Relaxed point defects in AuYS2 (R-3m)

Each is one defect in a periodic cell, named by the atoms that it adds and removes. Nearby atoms may have rearranged, and its site needn't be the most stable one. Unless it was free, the lattice is the bulk crystal's, which may come from another functional.

P in place of one S atom (Au12PS23Y12, charge +1), loosely relaxed in r2SCAN+rVV10:
48
Lattice="-8.1211 2.3444 -7.3583 -2.0303 -8.2052 -7.3583 -10.1514 1.1722 7.3583" pbc="T T T"
P -10.774 -5.654 -12.511
Y -10.204 -3.383 -10.899
S -16.106 -4.72 -9.727
S -8.161 -4.726 -9.749
S -12.231 -4.639 -9.554
S -10.14 -1.019 -9.566
Au -8.139 -4.753 -7.463
Au -16.103 -4.812 -7.437
Au -6.146 -1.238 -7.382
Au -12.25 -4.67 -7.289
Au -10.118 -0.885 -7.279
S -16.236 -4.784 -5.151
S -8.1 -4.797 -5.181
S -10.98 2.53 -5.216
S -3.997 -4.483 -5.066
S -6.074 -1.165 -5.11
S -14.229 -1.052 -5.098
S -12.201 -4.766 -5.023
S -10.17 -1.036 -4.991
Y -16.281 -2.41 -3.858
Y -5.988 -5.819 -3.795
Y -12.215 -2.381 -3.78
Y -8.136 -2.418 -3.847
Y -6.186 1.178 -3.801
Y -10.125 -5.889 -3.649
Y -14.235 -5.864 -3.528
Y -4.109 -2.266 -3.538
Y -14.446 1.022 -3.363
Y -10.085 1.005 -3.13
S -6.17 -3.576 -2.306
S -10.163 -3.505 -2.346
S -14.279 -3.446 -2.289
S -16.508 -0.156 -2.285
S -7.924 -0.195 -2.227
S -12.317 -0.123 -2.225
S -4.213 0.118 -2.225
Au -10.189 -3.504 -0.066
Au -3.37 0.036 -0.086
Au -6.201 -3.475 -0.022
Au -14.224 -3.4 0.002
Au -8.003 -0.178 0.045
Au -0.26 -0.12 -0.003
Au -12.347 0.03 0.042
S -10.238 -3.561 2.213
S -8.012 -0.048 2.315
S -12.29 0.084 2.312
Y -10.224 -1.154 3.49
S -10.098 1.075 5.052

P in place of one S atom (Au12PS23Y12, charge +3), loosely relaxed in r2SCAN+rVV10:
48
Lattice="-8.1211 2.3444 -7.3583 -2.0303 -8.2052 -7.3583 -10.1514 1.1722 7.3583" pbc="T T T"
Y -10.076 -3.295 -10.914
S -16.046 -4.75 -9.687
S -8.11 -4.682 -9.736
S -12.178 -4.356 -9.561
Au -10.243 -1.031 -7.456
Au -16.03 -4.825 -7.404
Au -8.219 -4.747 -7.436
Au -12.101 -4.5 -7.27
Au -9.05 1.798 -7.07
S -14.132 -1.138 -5.284
S -3.916 -4.832 -5.213
S -6.149 -0.976 -5.22
S -10.177 -0.859 -5.181
S -11.908 2.167 -5.185
S -16.147 -4.776 -5.124
S -8.211 -4.74 -5.137
S -12.025 -4.74 -4.997
P -9.913 1.299 -4.959
Y -4.055 -2.337 -4.101
Y -16.217 -2.328 -3.953
Y -6.072 -5.809 -3.858
Y -8.07 -2.354 -3.856
Y -12.201 -2.34 -3.76
Y -14.216 1.156 -3.798
Y -14.099 -5.852 -3.578
Y -5.866 1.132 -3.57
Y -10.108 -5.836 -3.333
S -6.024 -3.476 -2.513
S -14.252 -3.413 -2.387
S -2.141 -3.339 -2.37
S -3.97 -0.176 -2.375
S -16.155 -0.078 -2.396
S -10.098 -3.322 -2.316
S -12.252 -0.028 -2.323
S -7.836 -0.155 -2.209
Y -10.012 1.258 -1.857
Au -5.958 -3.45 -0.217
Au -14.131 -3.469 -0.117
Au -3.968 -0.142 -0.102
Au -16.154 0.059 -0.125
Au -10.159 -3.272 -0.035
Au -12.189 0.005 -0.036
Au -7.921 -0.016 0.082
S -10.184 -3.388 2.245
S -12.017 0.091 2.229
S -8.1 0.167 2.354
Y -10.084 -1.078 3.79
S -10.179 1.157 5.443

P in place of one S atom (Au12PS23Y12, charge +2, atomic moments summing to 0.6 μB), loosely relaxed in r2SCAN+rVV10:
48
Lattice="-8.1211 2.3444 -7.3583 -2.0303 -8.2052 -7.3583 -10.1514 1.1722 7.3583" pbc="T T T"
P -11.147 -5.525 -12.635
Y -10.179 -3.382 -10.737
S -16.098 -4.73 -9.674
S -8.115 -4.744 -9.71
S -10.162 -0.987 -9.59
S -12.259 -4.629 -9.542
Au -16.063 -4.857 -7.39
Au -8.144 -4.768 -7.425
Au -6.162 -1.216 -7.405
Au -12.231 -4.718 -7.284
Au -10.129 -0.782 -7.296
S -11.274 2.466 -5.164
S -16.184 -4.825 -5.107
S -8.106 -4.74 -5.143
S -3.937 -4.688 -5.104
S -6.099 -1.092 -5.136
S -14.233 -1.03 -5.128
S -12.128 -4.777 -5.026
S -10.108 -0.918 -4.999
Y -16.251 -2.423 -3.883
Y -12.184 -2.358 -3.876
Y -8.123 -2.364 -3.8
Y -4.061 -2.336 -3.796
Y -6.043 -5.772 -3.72
Y -10.09 -5.858 -3.584
Y -5.961 1.097 -3.595
Y -14.134 -5.862 -3.529
Y -14.45 1.036 -3.374
Y -10.156 1.024 -3.049
S -6.092 -3.488 -2.339
S -14.219 -3.435 -2.329
S -10.176 -3.442 -2.334
S -16.499 -0.186 -2.307
S -4.054 -0.078 -2.252
S -12.344 -0.163 -2.248
S -7.94 -0.12 -2.214
Au -10.276 -3.508 -0.052
Au -6.123 -3.411 -0.054
Au -0.536 0.025 -0.079
Au -14.118 -3.496 -0.04
Au -3.593 -0.167 -0.029
Au -12.282 0.038 0.004
Au -7.99 -0.064 0.059
S -10.3 -3.66 2.228
S -8.001 0 2.332
S -12.202 0.107 2.263
Y -10.19 -1.203 3.445
S -10.051 1.018 5.058

P in place of one S atom (Au23PS45Y23, charge -1), relaxed in r2SCAN+rVV10:
92
Lattice="12.1816 -2.3444 7.3583 10.1514 10.5496 0 0 2.3444 14.7167" pbc="T T T"
P 10.155 10.539 2.207
S 4.106 -0.008 2.274
S 6.091 3.518 2.282
S 8.099 6.986 2.274
Y 12.139 9.4 3.617
Y 4.048 2.334 3.666
Y 8.118 2.344 3.676
Y 6.087 5.867 3.7
Y 10.149 5.878 3.675
Y 16.238 9.371 3.704
S 2.036 1.183 5.07
S 6.093 1.182 5.083
S 10.153 1.172 5.073
S 4.054 4.682 5.082
S 8.126 4.685 5.084
S 12.175 4.686 5.087
S 10.15 8.2 5.078
S 14.213 8.211 5.083
Au 2.077 1.181 7.345
Au 6.096 1.174 7.361
Au 10.132 1.179 7.353
Au 14.228 1.176 7.353
Au 4.066 4.687 7.358
Au 8.127 4.681 7.363
Au 12.174 4.68 7.365
Au 16.245 4.683 7.371
Au 10.149 8.164 7.354
Au 14.226 8.201 7.36
Au 18.263 8.216 7.359
S 2.05 1.157 9.623
S 6.089 1.172 9.639
S 10.121 1.208 9.631
S 14.235 1.208 9.631
S 4.072 4.689 9.634
S 8.124 4.686 9.643
S 12.175 4.687 9.644
S 10.15 8.198 9.634
S 14.214 8.198 9.64
S 18.225 8.207 9.636
S 16.236 4.689 9.651
Y 12.18 -0.054 10.961
Y 8.134 -0.008 11.032
Y 2.025 3.512 11.015
Y 6.094 3.514 11.039
Y 8.122 7.036 11.035
Y 12.183 7.04 11.035
Y 20.347 7.057 10.966
Y 14.218 10.546 11.039
Y 10.154 10.561 11.024
Y 10.156 3.512 11.06
Y 14.204 3.515 11.056
Y 16.245 7.031 11.059
S 8.113 2.346 12.442
S 12.18 2.343 12.425
S 4.055 2.352 12.432
S 6.092 5.865 12.439
S 10.15 5.879 12.442
S 18.273 5.868 12.434
S 8.126 9.387 12.433
S 12.178 9.389 12.438
S 16.244 9.389 12.446
S 20.296 9.386 12.428
S 14.199 5.873 12.451
Au 0.013 2.345 14.671
Au 8.107 2.343 14.719
Au 4.067 2.352 14.712
Au 12.183 2.368 14.7
Au 6.089 5.864 14.72
Au 10.153 5.871 14.721
Au 14.208 5.873 14.729
Au 18.265 5.86 14.711
Au 8.121 9.362 14.713
Au 12.183 9.361 14.718
Au 16.237 9.377 14.724
Au 20.259 9.39 14.703
S 8.111 2.339 16.996
S 12.185 2.362 16.976
S 10.152 5.855 16.999
S 14.218 5.864 17.007
S 18.271 5.856 16.992
S 12.205 9.328 16.996
S 16.238 9.37 17.004
S 20.288 9.365 16.982
Y 10.159 1.173 18.374
Y 12.182 4.692 18.396
Y 16.243 4.688 18.396
Y 14.214 8.214 18.429
Y 18.271 8.205 18.396
S 12.184 0.011 19.719
S 14.213 3.514 19.79
S 16.255 7.026 19.809
S 18.294 10.551 19.797

P in place of one S atom (Au23PS45Y23, atomic moments summing to 0.6 μB), relaxed in r2SCAN+rVV10:
92
Lattice="12.1816 -2.3444 7.3583 10.1514 10.5496 0 0 2.3444 14.7167" pbc="T T T"
P 10.228 10.526 2.188
S 4.056 -0.024 2.281
S 6.089 3.515 2.276
S 8.127 7.069 2.28
Y 4.049 2.336 3.656
Y 8.115 2.345 3.688
Y 6.098 5.864 3.672
Y 10.152 5.861 3.657
Y 12.22 9.337 3.746
S 2.02 1.182 5.069
S 6.076 1.173 5.072
S 10.146 1.17 5.083
S 4.061 4.69 5.061
S 8.125 4.699 5.076
S 12.177 4.697 5.077
S 10.143 8.196 5.083
S 14.274 8.168 5.101
Au 2.025 1.148 7.343
Au 4.064 4.685 7.339
Au 6.085 1.17 7.35
Au 10.136 1.178 7.362
Au 14.197 1.156 7.35
Au 8.12 4.696 7.355
Au 12.172 4.684 7.355
Au 16.251 4.693 7.362
Au 10.154 8.199 7.359
Au 14.241 8.186 7.376
Au 18.264 8.209 7.364
S 14.171 1.135 9.629
S 2.043 1.151 9.619
S 6.073 1.173 9.628
S 10.13 1.189 9.642
S 4.067 4.686 9.618
S 8.108 4.695 9.634
S 12.175 4.69 9.634
S 16.244 4.689 9.639
S 10.155 8.192 9.635
S 18.266 8.194 9.643
S 14.208 8.2 9.652
Y 8.101 0.006 11.013
Y 2.032 3.513 10.995
Y 6.084 3.516 11.037
Y 10.138 3.531 11.035
Y 14.21 3.506 11.011
Y 8.118 7.04 11.042
Y 12.18 7.031 11.05
Y 16.239 7.036 11.046
Y 10.155 10.547 11.014
Y 14.21 10.552 11.047
Y 12.139 0.009 11.074
Y 20.306 7.063 11.07
S 8.114 2.346 12.432
S 4.048 2.356 12.435
S 12.172 2.368 12.433
S 14.213 5.845 12.435
S 6.093 5.863 12.437
S 10.146 5.874 12.445
S 18.283 5.874 12.439
S 8.133 9.39 12.441
S 12.177 9.386 12.443
S 16.241 9.384 12.439
S 20.262 9.402 12.45
Au 4.052 2.334 14.716
Au 8.111 2.344 14.709
Au 0.054 2.365 14.682
Au 12.168 2.357 14.708
Au 14.21 5.848 14.713
Au 6.09 5.858 14.715
Au 10.151 5.863 14.722
Au 18.284 5.876 14.717
Au 8.121 9.387 14.719
Au 12.192 9.374 14.723
Au 16.243 9.378 14.716
Au 20.262 9.394 14.723
S 8.117 2.349 16.986
S 12.175 2.355 16.982
S 10.147 5.846 16.999
S 14.21 5.841 16.992
S 18.27 5.864 16.995
S 12.202 9.357 17.004
S 16.248 9.364 16.994
S 20.285 9.366 16.996
Y 6.099 1.168 18.384
Y 10.148 1.176 18.378
Y 12.179 4.687 18.407
Y 16.243 4.682 18.393
Y 14.223 8.184 18.394
Y 18.271 8.206 18.413
S 12.184 0.007 19.73
S 14.214 3.503 19.787
S 16.249 7.021 19.801
S 18.28 10.564 19.801
